Relaxed point defects in Mg2HgSe3 (Cc)

Each is one defect in a periodic cell, named by the atoms that it adds and removes. Nearby atoms may have rearranged, and its site needn't be the most stable one. Unless it was free, the lattice is the bulk crystal's, which may come from another functional.

Mg in place of one Se atom (Hg8Mg17Se23, charge +4), relaxed in r2SCAN+rVV10:
48
Lattice="6.145 -6.3545 -6.9282 6.145 6.3545 -6.9282 8.5291 -6.3545 6.9423" pbc="T T T"
Mg 11.084 -1.055 -10.423
Mg 14.702 -3.203 -10.212
Se 13.488 -1.083 -9.553
Se 9.966 1.014 -9.433
Se 9.916 -3.14 -9.341
Mg 6.227 -5.45 -7.004
Hg 13.667 -1.204 -6.873
Mg 9.879 0.943 -6.913
Mg 13.897 -5.431 -6.734
Mg 9.822 -2.967 -6.703
Se 8.77 -5.327 -6.359
Se 12.279 -3.463 -6.156
Se 12.291 0.964 -6.12
Se 16.235 -5.248 -6.024
Se 8.517 -1.009 -5.972
Se 8.424 2.772 -5.856
Hg 4.948 1.431 -3.951
Hg 8.998 -5.872 -3.827
Mg 4.395 -3.226 -3.672
Mg 12.362 -3.239 -3.574
Mg 12.292 -7.411 -3.531
Mg 8.815 -0.621 -3.537
Hg 12.225 0.96 -3.416
Hg 15.94 -5.282 -3.325
Se 14.733 -7.552 -2.783
Se 11.026 -9.47 -2.68
Se 11.189 -5.301 -2.602
Se 14.733 -3.055 -2.633
Se 11.027 -1.273 -2.618
Se 3.791 -0.991 -2.647
Se 7.294 1.034 -2.4
Mg 4.93 0.838 -0.921
Hg 14.589 -7.608 -0.176
Mg 11.207 -9.57 -0.149
Mg 10.876 -5.396 -0.065
Mg 14.682 -3.24 -0.11
Hg 3.351 -1.678 -0.136
Hg 11.159 -1.144 0.069
Se 13.387 -5.337 0.538
Mg 7.378 -3.23 0.604
Se 6.113 -1.031 0.762
Se 13.563 -9.753 0.879
Se 9.995 -7.562 0.908
Se 9.848 -3.306 0.931
Se 13.666 -1.169 0.928
Mg 9.808 -7.34 3.443
Mg 9.915 -3.279 3.498
Se 8.625 -5.301 4.341

Mg in place of one Se atom (Hg8Mg17Se23, charge -2), relaxed in r2SCAN+rVV10:
48
Lattice="6.145 -6.3545 -6.9282 6.145 6.3545 -6.9282 8.5291 -6.3545 6.9423" pbc="T T T"
Mg 11.208 -1.058 -10.419
Mg 14.786 -3.17 -10.315
Se 13.613 -1.014 -9.638
Se 9.887 -3.088 -9.495
Se 9.96 1.025 -9.482
Hg 13.319 -1.344 -7.083
Mg 9.892 0.968 -6.906
Mg 6.28 3.251 -6.923
Mg 13.335 -5.399 -6.768
Hg 6.094 -1.135 -6.817
Mg 6.812 -5.212 -6.603
Mg 9.443 -3.351 -6.557
Se 12.324 1.069 -6.159
Se 15.854 -5.239 -6.089
Se 12.02 -3.353 -5.933
Se 8.618 -1.02 -5.919
Se 8.526 2.786 -5.887
Hg 8.564 -4.95 -4.298
Hg 5.213 1.156 -3.736
Hg 12.345 1.039 -3.501
Mg 15.973 -9.481 -3.44
Mg 12.198 -7.349 -3.425
Hg 15.947 -5.284 -3.399
Mg 12.253 -3.25 -3.367
Mg 5.004 -3.181 -3.397
Mg 8.55 -1.028 -3.349
Se 3.685 -1.045 -2.966
Se 14.653 -7.475 -2.593
Se 11.004 -5.283 -2.556
Se 14.698 -3.05 -2.56
Se 11.024 -1.132 -2.598
Se 11.079 -9.49 -2.506
Se 7.298 -2.99 -2.403
Se 7.468 1.109 -2.401
Mg 2.857 0.909 -1.603
Mg 11.096 -9.574 0.049
Mg 10.857 -5.309 -0.045
Mg 7.264 -3.048 0.109
Hg 11.141 -1.051 0.085
Se 13.366 -5.154 0.632
Hg 2.85 -0.771 0.569
Se 9.781 -7.489 0.781
Se 9.737 -3.208 0.944
Se 13.7 -0.941 0.888
Se 13.515 -9.755 0.958
Se 5.925 -1.07 0.976
Mg 9.74 -7.415 3.295
Se 8.79 -5.289 4.49

Mg in place of one Se atom (Hg8Mg17Se23, charge -1, atomic moments summing to 0.4 μB), relaxed in r2SCAN+rVV10:
48
Lattice="6.145 -6.3545 -6.9282 6.145 6.3545 -6.9282 8.5291 -6.3545 6.9423" pbc="T T T"
Mg 14.782 -3.135 -10.296
Mg 11.172 -1.084 -10.348
Se 13.615 -0.949 -9.71
Se 9.85 -3.142 -9.378
Se 9.959 1.019 -9.445
Hg 13.405 -1.249 -7.13
Mg 9.905 0.997 -6.871
Mg 6.264 3.221 -6.907
Mg 13.34 -5.383 -6.772
Hg 6.097 -1.151 -6.819
Mg 6.69 -5.365 -6.61
Mg 9.57 -3.268 -6.556
Se 15.854 -5.227 -6.07
Se 12.35 1.079 -6.107
Se 12.105 -3.281 -5.959
Se 8.62 -1 -5.899
Se 8.548 2.861 -5.881
Hg 8.574 -4.885 -4.399
Hg 5.247 1.077 -3.747
Mg 12.195 -7.315 -3.451
Hg 12.171 1.07 -3.483
Mg 15.942 -9.475 -3.409
Hg 15.958 -5.284 -3.38
Mg 5.041 -3.221 -3.396
Mg 12.281 -3.249 -3.384
Mg 8.558 -1.031 -3.326
Se 3.693 -1.086 -2.999
Se 14.637 -7.461 -2.588
Se 10.968 -5.258 -2.602
Se 11.04 -1.144 -2.573
Se 11.076 -9.442 -2.483
Se 14.705 -3.061 -2.538
Se 7.335 -3.024 -2.403
Se 7.478 1.125 -2.405
Mg 2.816 0.878 -1.697
Mg 10.851 -5.292 -0.081
Mg 11.127 -9.584 0.075
Mg 7.27 -3.029 0.114
Hg 11.074 -1.055 0.112
Hg 2.874 -0.807 0.39
Se 13.357 -5.178 0.643
Se 9.815 -7.482 0.774
Se 5.896 -1.049 0.946
Se 13.551 -9.79 0.96
Se 9.729 -3.226 0.977
Se 13.628 -1.025 0.955
Mg 9.734 -7.45 3.285
Se 8.797 -5.319 4.508

Hg in place of one Se atom (Hg9Mg16Se23, charge -2), relaxed in r2SCAN+rVV10:
48
Lattice="6.145 -6.3545 -6.9282 6.145 6.3545 -6.9282 8.5291 -6.3545 6.9423" pbc="T T T"
Mg 11.263 -0.994 -10.429
Se 13.66 -1.006 -9.674
Se 9.933 1.037 -9.566
Se 9.936 -2.995 -9.514
Hg 8.635 -5.403 -7.68
Hg 13.535 -1.187 -7.108
Mg 9.872 1.079 -7.012
Mg 13.483 -5.437 -6.865
Mg 9.904 -2.977 -6.858
Hg 6.136 -0.983 -6.917
Mg 6.211 3.11 -6.928
Se 12.284 1.076 -6.21
Se 15.954 -5.245 -6.114
Se 12.332 -3.296 -6.034
Se 8.659 -0.933 -6.027
Se 8.505 2.87 -5.979
Hg 9.111 -7.097 -5.417
Hg 9.187 -4.328 -4.591
Hg 11.995 1.069 -3.603
Mg 12.253 -7.398 -3.486
Mg 12.273 -3.298 -3.454
Mg 8.529 -1.201 -3.461
Hg 15.904 -5.31 -3.423
Mg 4.976 -3.16 -3.408
Mg 8.498 3.097 -3.437
Hg 4.925 0.94 -3.313
Se 10.989 -1.208 -2.66
Se 14.696 -7.553 -2.632
Se 14.678 -3.097 -2.553
Se 10.952 -9.447 -2.548
Se 11.175 -5.342 -2.486
Se 7.312 -3.188 -2.508
Se 3.618 -1.198 -2.508
Se 7.471 0.958 -2.49
Mg 14.475 -11.649 -0.203
Mg 11.065 -9.518 0.01
Mg 10.995 -5.329 0
Mg 7.318 -3.094 0.02
Hg 11.015 -1.143 0.022
Se 13.48 -9.618 0.924
Se 9.892 -7.449 0.914
Se 13.377 -5.209 0.923
Se 9.753 -3.289 0.95
Se 6.106 -1.084 0.926
Se 13.595 -1.072 0.855
Mg 9.809 -7.429 3.445
Mg 9.883 -3.237 3.515
Se 8.464 -5.319 4.175

Hg in place of one Se atom (Hg9Mg16Se23, charge +1, atomic moments summing to 0.5 μB), relaxed in r2SCAN+rVV10:
48
Lattice="6.145 -6.3545 -6.9282 6.145 6.3545 -6.9282 8.5291 -6.3545 6.9423" pbc="T T T"
Mg 11.056 -1.053 -10.423
Se 13.495 -1.166 -9.615
Se 9.834 -3.115 -9.512
Se 9.935 1.039 -9.51
Mg 9.922 -2.892 -7.005
Mg 9.852 1.015 -6.961
Mg 6.195 3.162 -6.972
Mg 13.512 -5.365 -6.931
Hg 13.465 -1.148 -6.885
Se 12.277 1.118 -6.155
Se 15.94 -5.217 -6.123
Se 12.205 -3.345 -6.027
Se 8.641 -1.011 -6.006
Se 8.521 2.917 -6.001
Hg 8.641 -5.197 -5.929
Mg 12.264 -7.417 -3.498
Mg 4.931 -3.225 -3.487
Mg 12.278 -3.184 -3.468
Mg 8.642 -0.989 -3.463
Hg 4.97 1.027 -3.474
Hg 12.26 1.1 -3.488
Mg 8.665 3.125 -3.48
Hg 15.929 -5.241 -3.448
Hg 8.513 -5.209 -2.923
Se 14.689 -7.475 -2.688
Se 3.681 -1.156 -2.725
Se 11.035 -9.436 -2.555
Se 11.115 -5.3 -2.575
Se 14.666 -3.068 -2.579
Se 11.05 -1.12 -2.645
Se 7.302 -2.97 -2.522
Se 7.46 1.075 -2.543
Mg 14.362 -11.667 -0.17
Mg 11.054 -9.507 0
Hg 14.67 -7.381 -0.042
Mg 11.016 -5.333 -0.003
Hg 3.554 -1.221 -0.015
Hg 11.008 -1.094 0.041
Mg 7.372 -3.116 0.059
Se 13.419 -5.213 0.805
Se 13.462 -9.598 0.898
Se 9.854 -7.433 0.869
Se 9.779 -3.289 0.891
Se 6.167 -1.057 0.901
Se 13.584 -1.084 0.899
Mg 9.799 -7.421 3.42
Mg 9.832 -3.166 3.445
Se 8.687 -5.288 4.312

Hg in place of one Se atom (Hg9Mg16Se23, charge -1, atomic moments summing to 0.6 μB), relaxed in r2SCAN+rVV10:
48
Lattice="6.145 -6.3545 -6.9282 6.145 6.3545 -6.9282 8.5291 -6.3545 6.9423" pbc="T T T"
Mg 11.183 -1.03 -10.379
Mg 14.658 -3.177 -10.346
Se 13.621 -0.94 -9.719
Se 9.922 1.042 -9.522
Se 9.866 -3.035 -9.412
Hg 13.42 -1.211 -7.146
Mg 9.823 1.041 -6.971
Mg 13.482 -5.347 -6.862
Hg 6.142 -0.974 -6.876
Mg 6.194 3.198 -6.927
Mg 9.736 -3.205 -6.727
Se 12.253 1.081 -6.23
Se 15.936 -5.193 -6.099
Se 12.203 -3.303 -5.995
Se 8.662 -1.024 -5.983
Se 8.525 2.966 -5.975
Hg 9.609 -7.221 -5.601
Hg 8.963 -4.777 -4.343
Hg 12.015 1.1 -3.613
Mg 4.995 -3.215 -3.45
Mg 12.331 -7.375 -3.447
Hg 15.904 -5.274 -3.408
Mg 12.306 -3.232 -3.417
Mg 8.532 -1.057 -3.417
Hg 4.896 1.004 -3.347
Se 10.972 -9.405 -2.574
Se 14.74 -7.526 -2.6
Se 7.374 -3.145 -2.583
Se 3.65 -1.209 -2.609
Se 10.989 -1.159 -2.649
Se 11.221 -5.306 -2.496
Se 14.705 -3.048 -2.548
Se 7.439 1.059 -2.482
Hg 2.454 0.76 -0.845
Mg 14.448 -11.65 -0.213
Mg 11.059 -9.489 -0.012
Mg 11.017 -5.334 -0.005
Mg 7.385 -3.18 -0.032
Hg 10.977 -1.087 0.03
Se 9.818 -7.435 0.835
Se 13.47 -9.612 0.9
Se 13.411 -5.171 0.902
Se 9.783 -3.288 0.929
Se 6.266 -1.108 0.935
Se 13.557 -1.04 0.9
Mg 9.818 -7.422 3.363
Mg 9.861 -3.218 3.486
Se 8.482 -5.316 4.161
